Relaxed surfaces of TiSn3Ag4Te8 (R-3m)

Miller indices refer to the conventional cell with roughly a = 8.5 Å, c = 20.8 Å. A slab's termination, or an adsorbate's site, needn't be the most stable one. Unless it was free, the lattice is the bulk crystal's, which may come from another functional.

A (01-12) slab (8 Ag, 6 Sn, 16 Te and 2 Ti atoms), relaxed in RPBE with the first 16 atoms held:
32
Lattice="8.6549 0 0 0 8.7072 0 0 0 24.1014" pbc="T T F"
Te 8.605 0 10.261
Te 8.504 4.354 10.348
Sn 2.137 2.177 10.437
Ag 6.465 2.177 10.437
Sn 2.137 6.53 10.437
Ag 6.465 6.53 10.437
Te 4.426 0 10.526
Te 4.325 4.354 10.613
Ag 4.275 0 13.506
Ag 8.602 0 13.506
Te 2.248 2.289 13.524
Te 6.302 2.289 13.488
Ti 4.275 4.354 13.506
Sn 8.602 4.354 13.506
Te 2.248 6.418 13.524
Te 6.302 6.418 13.488
Te 6.599 1.917 6.856
Te 6.599 6.791 6.856
Te 1.814 1.833 7.101
Te 1.814 6.874 7.101
Sn 4.414 0 7.486
Ti 8.486 0 7.595
Ag 0.843 4.354 7.57
Ag 6.385 4.354 8.265
Te 0.012 0 16.416
Sn 6.399 2.132 16.445
Te 4.15 4.354 16.352
Sn 6.399 6.575 16.445
Te 4.079 0 16.51
Ag 2.033 2.168 16.528
Ag 2.033 6.539 16.528
Te 0.046 4.354 16.687

A (01-12) slab (8 Ag, 6 Sn, 16 Te and 2 Ti atoms), relaxed in RPBE with the first 16 atoms held:
32
Lattice="8.6549 0 0 0 8.7072 0 0 0 24.1014" pbc="T T F"
Te 0.046 4.354 6.165
Te 4.079 0 6.342
Ag 2.033 2.168 6.323
Ag 2.033 6.539 6.323
Te 0.012 0 6.435
Sn 6.399 2.132 6.406
Sn 6.399 6.575 6.406
Te 4.15 4.354 6.5
Ag 4.275 0 9.345
Ag 8.602 0 9.345
Te 2.248 2.289 9.327
Ti 4.275 4.354 9.345
Sn 8.602 4.354 9.345
Te 2.248 6.418 9.327
Te 6.302 2.289 9.363
Te 6.302 6.418 9.363
Te 4.457 4.354 12.213
Te 4.471 0 12.445
Te 8.573 0 12.367
Sn 2.228 2.256 12.508
Te 8.443 4.354 12.461
Sn 2.228 6.452 12.508
Ag 6.606 2.033 13.138
Ag 6.606 6.674 13.138
Ag 6.561 4.354 14.903
Ti 8.462 0 15.062
Ag 1.062 4.354 15.088
Sn 4.287 0 15.42
Te 1.763 1.815 15.776
Te 1.763 6.893 15.776
Te 6.623 1.846 16.079
Te 6.623 6.861 16.079

A (01-12) slab with H added as an adsorbate (8 Ag, 1 H, 6 Sn, 16 Te and 2 Ti atoms), relaxed in RPBE with the first 16 atoms held:
33
Lattice="8.6549 0 0 0 8.7072 0 0 0 24.1014" pbc="T T F"
Te 0.046 4.354 6.165
Te 4.079 0 6.342
Ag 2.033 2.168 6.323
Ag 2.033 6.539 6.323
Te 0.012 0 6.435
Sn 6.399 2.132 6.406
Sn 6.399 6.575 6.406
Te 4.15 4.354 6.5
Ag 4.275 0 9.345
Ag 8.602 0 9.345
Te 2.248 2.289 9.327
Ti 4.275 4.354 9.345
Sn 8.602 4.354 9.345
Te 2.248 6.418 9.327
Te 6.302 2.289 9.363
Te 6.302 6.418 9.363
Te 4.52 4.337 12.194
Sn 2.267 2.292 12.402
Sn 2.337 6.458 12.366
Te 8.4 4.332 12.513
Te 4.562 8.663 12.544
Te 8.644 8.671 12.567
Ag 6.685 2.011 13.307
Ag 6.704 6.676 13.409
Ag 1.458 4.621 14.788
Ag 6.879 4.277 15.118
Ti 8.609 0.075 15.257
Sn 3.994 0.253 15.449
Te 1.759 2.066 15.905
Te 6.634 1.741 16.233
Te 1.822 6.975 16.16
Te 7.016 6.726 16.431
H 5.378 7.313 16.377

A (01-12) slab with H added as an adsorbate (8 Ag, 1 H, 6 Sn, 16 Te and 2 Ti atoms), relaxed in RPBE with the first 16 atoms held:
33
Lattice="8.6549 0 0 0 8.7072 0 0 0 24.1014" pbc="T T F"
Te 6.599 1.917 5.606
Te 6.599 6.791 5.606
Te 1.814 1.833 5.851
Te 1.814 6.874 5.851
Sn 4.414 0 6.236
Ti 8.486 0 6.345
Ag 0.843 4.354 6.32
Ag 6.385 4.354 7.015
Te 8.605 0 9.011
Te 8.504 4.354 9.098
Sn 2.137 2.177 9.187
Ag 6.465 2.177 9.187
Sn 2.137 6.53 9.187
Ag 6.465 6.53 9.187
Te 4.426 0 9.276
Te 4.325 4.354 9.363
Te 2.312 2.346 12.248
Te 2.312 6.362 12.248
Te 6.289 2.391 12.404
Sn 0.035 4.354 12.436
Ti 4.228 4.354 12.354
Te 6.289 6.316 12.404
Ag 7.229 0 13.472
Ag 1.613 0 13.641
H 4.362 0 14.65
Te 4.012 4.354 15.22
Sn 6.46 2.395 15.432
Sn 6.46 6.312 15.432
Te 0.153 4.354 15.639
Ag 2.096 2.128 15.695
Ag 2.096 6.58 15.695
Te 8.587 0 15.944
Te 4.019 0 16.296

A (01-12) slab (8 Ag, 6 Sn, 16 Te and 2 Ti atoms), relaxed in RPBE with the first 16 atoms held:
32
Lattice="8.6549 0 0 0 8.7072 0 0 0 24.1014" pbc="T T F"
Te 6.599 1.917 5.606
Te 6.599 6.791 5.606
Te 1.814 1.833 5.851
Te 1.814 6.874 5.851
Sn 4.414 0 6.236
Ti 8.486 0 6.345
Ag 0.843 4.354 6.32
Ag 6.385 4.354 7.015
Te 8.605 0 9.011
Te 8.504 4.354 9.098
Sn 2.137 2.177 9.187
Ag 6.465 2.177 9.187
Sn 2.137 6.53 9.187
Ag 6.465 6.53 9.187
Te 4.426 0 9.276
Te 4.325 4.354 9.363
Te 2.281 2.375 12.261
Te 2.281 6.332 12.261
Te 6.286 2.355 12.41
Ti 4.214 4.354 12.353
Te 6.286 6.352 12.41
Sn 8.617 4.354 12.651
Ag 7.5 0 13.425
Ag 2.218 0 13.789
Te 3.967 4.354 15.248
Sn 6.209 2.171 15.431
Sn 6.209 6.536 15.431
Ag 1.951 2.204 15.713
Te 0.015 4.354 15.706
Ag 1.951 6.503 15.713
Te 8.645 0 15.948
Te 4.049 0 16.031

A (01-12) slab with CO added as an adsorbate (8 Ag, 1 C, 1 O, 6 Sn, 16 Te and 2 Ti atoms), relaxed in RPBE with the first 16 atoms held:
34
Lattice="8.6549 0 0 0 8.7072 0 0 0 24.1014" pbc="T T F"
Te 0.046 4.354 6.165
Te 4.079 0 6.342
Ag 2.033 2.168 6.323
Ag 2.033 6.539 6.323
Te 0.012 0 6.435
Sn 6.399 2.132 6.406
Sn 6.399 6.575 6.406
Te 4.15 4.354 6.5
Ag 4.275 0 9.345
Ag 8.602 0 9.345
Te 2.248 2.289 9.327
Ti 4.275 4.354 9.345
Sn 8.602 4.354 9.345
Te 2.248 6.418 9.327
Te 6.302 2.289 9.363
Te 6.302 6.418 9.363
Te 4.369 4.354 12.236
Te 8.634 0 12.337
Te 4.446 0 12.394
Sn 2.18 2.253 12.5
Te 8.467 4.354 12.467
Sn 2.18 6.454 12.5
Ag 6.679 1.898 13.171
Ag 6.679 6.809 13.171
Ag 6.102 4.354 14.584
Ti 8.455 0 15.214
Sn 4.255 0 15.374
Ag 0.279 4.354 15.434
Te 1.776 1.954 15.579
Te 1.776 6.753 15.579
Te 6.508 1.948 16.06
Te 6.508 6.76 16.06
C 0.097 0 17.314
O 0.24 0 18.461

A (01-12) slab with CO added as an adsorbate (8 Ag, 1 C, 1 O, 6 Sn, 16 Te and 2 Ti atoms), relaxed in RPBE with the first 16 atoms held:
34
Lattice="8.6549 0 0 0 8.7072 0 0 0 24.1014" pbc="T T F"
Te 6.599 1.917 5.606
Te 6.599 6.791 5.606
Te 1.814 1.833 5.851
Te 1.814 6.874 5.851
Sn 4.414 0 6.236
Ti 8.486 0 6.345
Ag 0.843 4.354 6.32
Ag 6.385 4.354 7.015
Te 8.605 0 9.011
Te 8.504 4.354 9.098
Sn 2.137 2.177 9.187
Ag 6.465 2.177 9.187
Sn 2.137 6.53 9.187
Ag 6.465 6.53 9.187
Te 4.426 0 9.276
Te 4.325 4.354 9.363
Te 2.31 6.325 12.245
Te 2.302 2.33 12.263
Ti 4.228 4.318 12.336
Te 6.315 2.353 12.383
Te 6.312 6.34 12.364
Sn 0.005 4.36 12.607
Ag 7.545 8.685 13.368
Ag 2.155 8.607 13.872
Te 3.997 4.392 15.209
Sn 6.21 2.253 15.401
Sn 6.234 6.581 15.394
Ag 1.98 2.245 15.646
Te 0.035 4.382 15.644
Te 8.633 0.068 15.93
Te 4.101 0.073 15.999
Ag 1.938 6.552 16.157
C 2.053 6.382 18.527
O 1.577 6.708 19.513

A (01-12) slab (8 Ag, 6 Sn, 16 Te and 2 Ti atoms), relaxed in RPBE with the first 16 atoms held:
32
Lattice="8.6549 0 0 0 8.7072 0 0 0 24.1014" pbc="T T F"
Te 0.046 4.354 6.165
Te 4.079 0 6.342
Ag 2.033 2.168 6.323
Ag 2.033 6.539 6.323
Te 0.012 0 6.435
Sn 6.399 2.132 6.406
Sn 6.399 6.575 6.406
Te 4.15 4.354 6.5
Ag 4.275 0 9.345
Ag 8.602 0 9.345
Te 2.248 2.289 9.327
Ti 4.275 4.354 9.345
Sn 8.602 4.354 9.345
Te 2.248 6.418 9.327
Te 6.302 2.289 9.363
Te 6.302 6.418 9.363
Te 4.477 4.354 12.21
Te 4.475 0 12.437
Te 8.579 0 12.39
Sn 2.246 2.262 12.491
Te 8.436 4.354 12.472
Sn 2.246 6.445 12.491
Ag 6.626 2.039 13.174
Ag 6.626 6.668 13.174
Ag 1.14 4.354 15.043
Ag 6.623 4.354 14.958
Ti 8.475 0 15.083
Sn 4.276 0 15.396
Te 1.777 1.817 15.803
Te 1.777 6.89 15.803
Te 6.613 1.84 16.102
Te 6.613 6.867 16.102
